Relaxed point defects in Ba6Ge4Si2Li7Cu3MgS24 (P1)

Each is one defect in a periodic cell, named by the atoms that it adds and removes. Nearby atoms may have rearranged, and its site needn't be the most stable one. Unless it was free, the lattice is the bulk crystal's, which may come from another functional.

P in place of one S atom (Ba24Cu12Ge16Li28Mg4PS95Si8, charge -1), relaxed in r2SCAN:
188
Lattice="6.2985 -10.8888 0.0012 6.2999 10.9011 0.0138 0.0375 0.0182 31.5141" pbc="T T T"
S 7.683 -2.769 0.947
S 4.536 2.676 0.948
S 10.835 2.682 0.955
S 7.685 8.125 0.955
Li 7.099 -5.05 1.432
Li 3.952 0.396 1.434
Li 10.251 0.402 1.442
Li 7.1 5.844 1.436
S 4.928 -4.974 2.632
S 1.779 0.47 2.631
S 8.078 0.476 2.639
S 4.93 5.921 2.638
Ge 7.17 -1.55 2.71
Ge 4.021 3.895 2.711
Ge 10.319 3.901 2.717
Ge 7.171 9.345 2.717
S 8.111 -6.771 2.786
S 4.962 -1.326 2.787
S 11.261 -1.32 2.795
S 8.111 4.125 2.793
Li 7.051 -8.684 3.911
Li 3.902 -3.239 3.911
Li 10.201 -3.234 3.918
Li 7.052 2.211 3.917
S 4.819 -8.011 4.515
S 1.67 -2.567 4.515
S 7.969 -2.561 4.523
S 4.82 2.884 4.523
Ba 6.666 -5.458 5.346
Ba 3.517 -0.014 5.345
Ba 9.815 -0.009 5.353
Ba 6.666 5.436 5.352
S 4.816 -2.905 6.244
S 1.666 2.539 6.243
S 7.965 2.545 6.25
S 4.817 7.989 6.248
Li 7.066 -2.238 6.784
Li 3.915 3.208 6.784
Li 10.215 3.213 6.79
Li 7.067 8.658 6.79
Ge 7.162 -9.38 8.026
S 8.103 -4.157 7.964
Ge 4.013 -3.935 8.025
Ge 10.312 -3.928 8.032
S 4.952 1.29 7.965
S 11.253 1.294 7.969
Ge 7.161 1.516 8.032
S 8.104 6.739 7.97
S 4.92 -5.959 8.111
S 1.773 -0.514 8.111
S 8.069 -0.508 8.119
S 4.92 4.937 8.119
Li 7.097 -5.9 9.263
Li 3.949 -0.455 9.262
Li 10.246 -0.448 9.268
Li 7.098 4.995 9.267
S 7.646 -8.171 9.825
S 4.496 -2.728 9.826
S 10.795 -2.718 9.83
S 7.645 2.723 9.831
Ba 7.654 -2.416 10.67
Ba 4.503 3.032 10.675
Ba 10.804 3.033 10.676
Ba 7.655 8.483 10.677
S 6.355 -5.292 11.587
S 3.205 0.155 11.585
S 9.498 0.159 11.59
S 6.347 5.612 11.583
Li 4.663 -3.666 12.103
Li 1.513 1.779 12.104
Li 7.81 1.785 12.107
Li 4.664 7.238 12.107
S 5.818 -1.806 13.27
S 2.663 3.632 13.28
S 8.959 3.648 13.263
S 5.819 9.092 13.278
S 5.802 -9.103 13.406
Ge 7.663 -5.458 13.368
S 2.651 -3.661 13.411
S 8.957 -3.654 13.417
Ge 4.511 -0.012 13.366
Ge 10.807 -0.004 13.371
S 5.804 1.79 13.42
Ge 7.653 5.44 13.363
Li 4.662 -7.249 14.572
Li 1.518 -1.82 14.589
Li 7.819 -1.815 14.594
Li 4.661 3.62 14.604
S 6.37 -5.625 15.177
S 3.214 -0.183 15.177
S 9.522 -0.191 15.183
S 6.356 5.265 15.172
Ba 7.627 -8.499 16.006
Ba 4.513 -3.055 15.98
Ba 10.81 -3.052 15.989
Ba 7.671 2.399 15.989
S 10.79 2.675 16.832
S 7.677 -2.806 16.887
S 4.525 2.635 16.894
S 7.671 8.085 16.894
Cu 7.034 -5.041 17.372
Cu 3.908 0.398 17.352
Cu 10.218 0.45 17.364
Cu 7.06 5.843 17.353
S 4.885 -4.978 18.411
Si 0.937 -1.541 18.528
Si 7.242 -1.537 18.539
S 1.781 0.441 18.452
S 8.072 0.451 18.463
Si 4.082 3.912 18.539
S 4.918 5.903 18.459
Si 4.096 -7.028 18.568
S 8.249 -6.728 18.596
S 5.099 -1.271 18.594
S 11.394 -1.27 18.589
S 8.222 4.18 18.568
Cu 7.15 -8.58 19.704
Cu 4.1 -3.146 19.692
Cu 10.39 -3.121 19.709
Cu 7.257 2.334 19.711
P 4.983 -8.084 20.223
S 1.834 -2.535 20.21
S 8.122 -2.55 20.211
S 4.98 2.92 20.222
Ba 6.678 -5.442 20.971
Ba 3.607 0.069 20.988
Ba 9.918 0.075 21.014
Ba 6.794 5.501 20.983
S 4.964 -2.818 21.928
S 1.843 2.615 21.934
S 8.117 2.628 21.949
S 4.981 8.061 21.921
Cu 10.445 3.24 22.296
Cu 7.227 -2.245 22.376
Cu 4.08 3.208 22.396
Cu 7.23 8.662 22.391
S 8.289 -4.081 23.486
S 5.128 1.379 23.523
S 8.288 6.838 23.522
Si 4.144 -3.847 23.617
S 11.437 1.395 23.567
Si 0.992 1.596 23.607
Si 7.284 1.596 23.612
Si 4.14 7.035 23.598
S 4.907 -5.868 23.72
S 1.77 -0.438 23.682
S 8.06 -0.436 23.695
S 4.935 5.015 23.678
Mg 7.193 -5.854 24.864
Mg 4.033 -0.401 24.877
Mg 10.341 -0.404 24.887
Mg 7.206 5.031 24.873
S 7.738 -8.184 25.336
S 4.574 -2.728 25.339
S 10.869 -2.745 25.329
S 7.72 2.696 25.348
Ba 7.678 -2.336 26.495
Ba 4.535 3.121 26.498
Ba 10.835 3.11 26.502
Ba 7.673 8.56 26.505
S 6.492 -5.223 27.091
S 3.33 0.228 27.101
S 9.628 0.219 27.11
S 6.492 5.674 27.092
Ge 7.789 -5.38 28.944
S 5.871 -1.747 28.909
Ge 4.635 0.063 28.948
S 2.726 3.697 28.915
S 9.023 3.701 28.92
Ge 7.791 5.514 28.944
S 5.871 9.144 28.921
S 5.892 -9.039 28.979
S 2.743 -3.589 28.975
S 9.042 -3.582 28.983
Ge 10.934 0.067 28.955
S 5.891 1.859 28.983
Li 4.723 -7.23 30.174
Li 1.571 -1.786 30.175
Li 7.871 -1.778 30.18
Li 4.725 3.665 30.182
S 6.405 -5.607 30.67
S 3.253 -0.164 30.676
S 9.554 -0.159 30.684
S 6.408 5.288 30.672
Ba 4.574 -3.058 31.489
Ba 1.426 2.385 31.49
Ba 7.726 2.391 31.497
Ba 4.575 7.836 31.498

P in place of one S atom (Ba24Cu12Ge16Li28Mg4PS95Si8, charge +1), relaxed in r2SCAN:
188
Lattice="6.2985 -10.8888 0.0012 6.2999 10.9011 0.0138 0.0375 0.0182 31.5141" pbc="T T T"
Ba 4.529 -3.075 0.022
Ba 1.381 2.37 0.02
Ba 7.679 2.376 0.028
Ba 4.53 7.821 0.028
S 7.68 -2.77 0.949
S 4.531 2.676 0.947
S 10.83 2.682 0.956
S 7.68 8.126 0.955
Li 7.105 -5.046 1.454
Li 3.956 0.398 1.451
Li 10.255 0.405 1.461
Li 7.105 5.848 1.458
S 4.93 -4.977 2.637
S 1.781 0.468 2.635
S 8.079 0.474 2.643
S 4.93 5.919 2.642
Ge 7.169 -1.55 2.719
Ge 4.021 3.894 2.718
Ge 10.32 3.9 2.726
Ge 7.17 9.345 2.725
S 8.111 -6.773 2.793
S 4.961 -1.328 2.792
S 11.261 -1.322 2.8
S 8.112 4.122 2.798
Li 7.055 -8.688 3.925
Li 3.906 -3.243 3.926
Li 10.205 -3.238 3.933
Li 7.056 2.207 3.932
S 4.822 -8.015 4.517
S 1.673 -2.57 4.516
S 7.971 -2.563 4.524
S 4.823 2.881 4.523
Ba 6.668 -5.459 5.352
Ba 3.518 -0.015 5.35
Ba 9.817 -0.01 5.359
Ba 6.668 5.436 5.356
S 1.667 2.54 6.249
S 4.818 -2.902 6.251
S 7.968 2.547 6.256
S 4.818 7.992 6.257
Li 7.069 -2.234 6.783
Li 3.917 3.212 6.78
Li 10.218 3.216 6.788
Li 7.069 8.661 6.787
Ge 7.16 -9.381 8.025
S 8.102 -4.155 7.97
Ge 4.012 -3.935 8.026
Ge 10.31 -3.927 8.034
S 4.951 1.29 7.965
S 11.252 1.294 7.975
Ge 7.159 1.515 8.03
S 8.103 6.741 7.974
S 4.92 -5.957 8.119
S 1.772 -0.513 8.118
S 8.068 -0.507 8.128
S 4.92 4.939 8.124
Li 3.954 -0.464 9.245
Li 7.1 -5.905 9.251
Li 10.248 -0.455 9.257
Li 7.102 4.989 9.252
S 7.64 -8.171 9.831
S 4.492 -2.728 9.834
S 10.789 -2.719 9.841
S 7.641 2.723 9.836
Ba 7.643 -2.422 10.643
Ba 4.493 3.024 10.634
Ba 10.793 3.027 10.641
Ba 7.646 8.477 10.645
S 6.334 -5.299 11.606
S 3.188 0.143 11.596
S 9.48 0.148 11.616
S 6.335 5.604 11.598
Li 4.652 -3.656 12.084
Li 1.503 1.784 12.073
Li 7.792 1.79 12.08
Li 4.65 7.238 12.088
S 5.813 -1.811 13.291
S 2.659 3.635 13.277
S 8.95 3.636 13.271
S 5.813 9.083 13.288
S 5.801 -9.111 13.408
Ge 7.657 -5.459 13.361
S 2.653 -3.667 13.422
S 8.951 -3.661 13.433
Ge 4.505 -0.02 13.353
Ge 10.811 -0.011 13.364
S 5.793 1.783 13.42
Ge 7.658 5.437 13.351
Li 4.666 -7.241 14.513
Li 1.521 -1.817 14.553
Li 7.823 -1.81 14.576
Li 4.665 3.639 14.559
S 6.372 -5.647 15.196
S 3.219 -0.207 15.187
S 9.535 -0.195 15.208
S 6.364 5.258 15.18
Ba 7.656 -8.524 15.916
Ba 4.511 -3.071 15.94
Ba 10.81 -3.065 15.945
Ba 7.645 2.365 15.926
S 10.788 2.664 16.826
S 7.677 -2.825 16.907
S 4.521 2.632 16.885
S 7.668 8.09 16.904
Cu 3.916 0.396 17.333
Cu 7.039 5.861 17.335
Cu 7.006 -5.05 17.385
Cu 10.231 0.452 17.369
S 1.784 0.445 18.447
S 4.911 -5.007 18.482
Si 0.934 -1.547 18.538
Si 7.236 -1.543 18.539
S 8.064 0.451 18.468
Si 4.073 3.886 18.531
Si 10.336 3.897 18.499
S 8.194 4.17 18.548
S 4.879 5.892 18.455
S 8.214 -6.758 18.585
S 5.094 -1.286 18.592
S 11.391 -1.27 18.606
Cu 7.097 -8.616 19.642
Cu 4.124 -3.171 19.708
Cu 10.392 -3.133 19.709
Cu 7.227 2.319 19.699
P 5.033 -7.981 20.19
S 1.84 -2.537 20.214
S 8.134 -2.529 20.227
S 4.969 2.911 20.219
Ba 6.841 -5.35 21.033
Ba 9.905 0.027 21.032
Ba 3.629 0.058 21.001
Ba 6.763 5.51 20.99
S 4.982 -2.822 21.909
S 1.834 2.609 21.907
S 8.137 2.629 21.907
S 4.984 8.073 21.919
Cu 10.476 3.26 22.217
Cu 7.235 -2.211 22.4
Cu 4.079 3.221 22.396
Cu 7.234 8.673 22.395
S 8.298 -4.042 23.533
S 5.147 1.387 23.5
S 11.442 1.401 23.519
S 8.295 6.831 23.494
Si 4.142 -3.854 23.595
Si 0.996 1.597 23.6
Si 7.299 1.612 23.603
Si 4.155 7.053 23.614
S 4.926 -5.879 23.671
S 1.782 -0.429 23.668
S 8.075 -0.417 23.689
S 4.93 5.025 23.675
Mg 7.201 -5.844 24.901
Mg 4.051 -0.397 24.887
Mg 10.355 -0.385 24.904
Mg 7.202 5.056 24.891
S 7.75 -8.183 25.316
S 4.59 -2.742 25.307
S 10.902 -2.726 25.328
S 7.749 2.719 25.317
Ba 4.544 -7.773 26.533
Ba 1.395 -2.324 26.532
Ba 7.69 -2.315 26.546
Ba 4.547 3.121 26.539
S 6.481 -5.206 27.095
S 3.341 0.234 27.088
S 9.632 0.244 27.102
S 6.491 5.685 27.093
S 5.857 -1.759 28.912
S 2.708 3.686 28.905
S 9.008 3.692 28.917
S 5.858 9.136 28.915
S 5.897 -9.042 28.983
Ge 7.782 -5.382 28.955
S 2.748 -3.598 28.982
S 9.048 -3.591 28.99
Ge 4.633 0.062 28.955
Ge 10.932 0.068 28.963
S 5.899 1.852 28.989
Ge 7.783 5.512 28.961
Li 4.709 -7.232 30.204
Li 1.559 -1.789 30.203
Li 7.859 -1.783 30.212
Li 4.708 3.661 30.208
S 6.399 -5.605 30.67
S 3.247 -0.16 30.667
S 9.548 -0.154 30.677
S 6.397 5.291 30.673

P in place of one S atom (Ba24Cu12Ge16Li28Mg4PS95Si8, atomic moments summing to 0.7 μB), relaxed in r2SCAN:
188
Lattice="6.2985 -10.8888 0.0012 6.2999 10.9011 0.0138 0.0375 0.0182 31.5141" pbc="T T T"
S 4.535 2.673 0.95
S 7.683 -2.772 0.952
S 10.834 2.679 0.958
S 7.684 8.124 0.957
Li 7.101 -5.051 1.439
Li 3.953 0.394 1.439
Li 10.252 0.401 1.448
Li 7.102 5.844 1.444
S 4.93 -4.976 2.635
S 1.78 0.469 2.633
S 8.079 0.475 2.641
S 4.931 5.92 2.641
Ge 7.17 -1.55 2.714
Ge 4.02 3.895 2.711
Ge 10.32 3.901 2.72
Ge 7.171 9.345 2.72
S 8.111 -6.772 2.79
S 4.962 -1.327 2.789
S 11.262 -1.321 2.797
S 8.112 4.123 2.796
Li 7.05 -8.686 3.913
Li 3.902 -3.241 3.913
Li 10.201 -3.235 3.92
Li 7.051 2.21 3.919
S 4.819 -8.012 4.516
S 1.671 -2.568 4.516
S 7.97 -2.562 4.524
S 4.82 2.883 4.522
Ba 6.665 -5.458 5.345
Ba 3.516 -0.014 5.343
Ba 9.816 -0.008 5.352
Ba 6.668 5.438 5.351
S 4.817 -2.902 6.246
S 1.667 2.541 6.244
S 7.966 2.548 6.252
S 4.817 7.992 6.252
Li 7.068 -2.236 6.781
Li 3.918 3.21 6.779
Li 10.218 3.215 6.787
Li 7.068 8.66 6.786
Ge 7.162 -9.378 8.023
S 8.102 -4.156 7.966
Ge 4.012 -3.934 8.023
Ge 10.311 -3.927 8.032
S 4.952 1.29 7.964
S 11.253 1.294 7.972
Ge 7.161 1.516 8.029
S 8.104 6.74 7.971
S 4.921 -5.957 8.115
S 1.771 -0.512 8.114
S 8.069 -0.507 8.123
S 4.92 4.939 8.119
Li 7.098 -5.902 9.255
Li 3.951 -0.46 9.251
Li 10.247 -0.451 9.262
Li 7.1 4.993 9.257
S 7.642 -8.171 9.828
S 4.493 -2.728 9.83
S 10.791 -2.718 9.836
S 7.641 2.724 9.833
Ba 7.649 -2.417 10.659
Ba 4.497 3.032 10.655
Ba 10.798 3.032 10.66
Ba 7.649 8.481 10.662
S 6.343 -5.295 11.597
S 3.195 0.148 11.59
S 9.489 0.154 11.604
S 6.341 5.608 11.59
Li 4.656 -3.659 12.093
Li 1.507 1.782 12.086
Li 7.801 1.79 12.091
Li 4.656 7.238 12.096
S 5.815 -1.808 13.281
S 2.66 3.635 13.274
S 8.953 3.645 13.267
S 5.816 9.089 13.281
S 5.799 -9.105 13.406
Ge 7.659 -5.456 13.364
S 2.651 -3.663 13.417
S 8.953 -3.656 13.425
Ge 4.508 -0.014 13.358
Ge 10.808 -0.007 13.368
S 5.797 1.789 13.417
Ge 7.652 5.44 13.359
Li 4.662 -7.246 14.54
Li 1.518 -1.818 14.57
Li 7.82 -1.813 14.585
Li 4.661 3.631 14.577
S 6.369 -5.637 15.186
S 3.217 -0.196 15.18
S 9.524 -0.192 15.194
S 6.355 5.26 15.175
Ba 7.646 -8.512 15.945
Ba 7.655 2.379 15.95
Ba 4.511 -3.067 15.958
Ba 10.813 -3.052 15.961
S 10.788 2.665 16.832
S 7.677 -2.815 16.9
S 4.518 2.635 16.886
S 7.668 8.089 16.899
Cu 3.91 0.398 17.342
Cu 7.038 5.853 17.341
Cu 7.028 -5.045 17.37
Cu 10.217 0.446 17.366
S 4.909 -4.994 18.458
Si 0.934 -1.544 18.533
Si 7.237 -1.537 18.539
S 1.778 0.448 18.451
S 8.069 0.454 18.468
Si 4.078 3.897 18.535
Si 10.354 3.905 18.513
S 4.89 5.897 18.456
S 8.229 -6.745 18.59
S 5.095 -1.277 18.591
S 11.393 -1.266 18.602
S 8.205 4.178 18.556
Cu 7.112 -8.599 19.659
Cu 4.109 -3.151 19.703
Cu 10.393 -3.129 19.712
Cu 7.241 2.325 19.709
P 5.024 -8.005 20.205
S 1.835 -2.534 20.212
S 8.132 -2.529 20.224
S 4.974 2.913 20.22
Ba 6.799 -5.365 21.011
Ba 9.905 0.037 21.036
Ba 3.62 0.06 21.002
Ba 6.77 5.508 20.991
S 4.977 -2.82 21.918
S 1.835 2.615 21.922
S 8.125 2.626 21.923
S 4.981 8.071 21.923
Cu 10.468 3.247 22.245
Cu 7.23 -2.223 22.398
Cu 4.078 3.213 22.398
Cu 7.233 8.666 22.397
S 8.293 -4.056 23.519
S 5.138 1.382 23.51
S 11.439 1.391 23.541
S 8.293 6.829 23.504
Si 4.143 -3.855 23.6
Si 0.994 1.592 23.604
Si 7.29 1.601 23.606
Si 4.148 7.044 23.61
S 4.922 -5.882 23.682
S 1.777 -0.435 23.678
S 8.07 -0.427 23.697
S 4.93 5.019 23.68
Mg 7.198 -5.853 24.889
Mg 4.046 -0.405 24.885
Mg 10.348 -0.398 24.905
Mg 7.201 5.044 24.887
S 7.74 -8.19 25.327
S 4.581 -2.747 25.321
S 10.89 -2.739 25.331
S 7.738 2.707 25.326
Ba 7.682 -2.323 26.531
Ba 4.541 3.118 26.529
Ba 10.835 3.118 26.542
Ba 7.683 8.567 26.538
S 6.49 -5.218 27.094
S 3.339 0.226 27.092
S 9.629 0.233 27.107
S 6.494 5.677 27.094
S 5.864 -1.754 28.924
S 2.716 3.689 28.916
S 9.015 3.695 28.926
S 5.864 9.139 28.928
S 5.9 -9.043 28.985
Ge 7.789 -5.383 28.956
S 2.75 -3.595 28.979
S 9.048 -3.589 28.986
Ge 4.638 0.063 28.953
Ge 10.937 0.069 28.961
S 5.9 1.854 28.989
Ge 7.79 5.513 28.959
Li 4.719 -7.237 30.187
Li 1.57 -1.793 30.186
Li 7.87 -1.786 30.195
Li 4.72 3.659 30.192
S 6.399 -5.607 30.672
S 3.251 -0.163 30.671
S 9.553 -0.158 30.681
S 6.401 5.289 30.675
Ba 4.569 -3.063 31.513
Ba 1.423 2.387 31.511
Ba 7.723 2.393 31.518
Ba 4.57 7.831 31.52
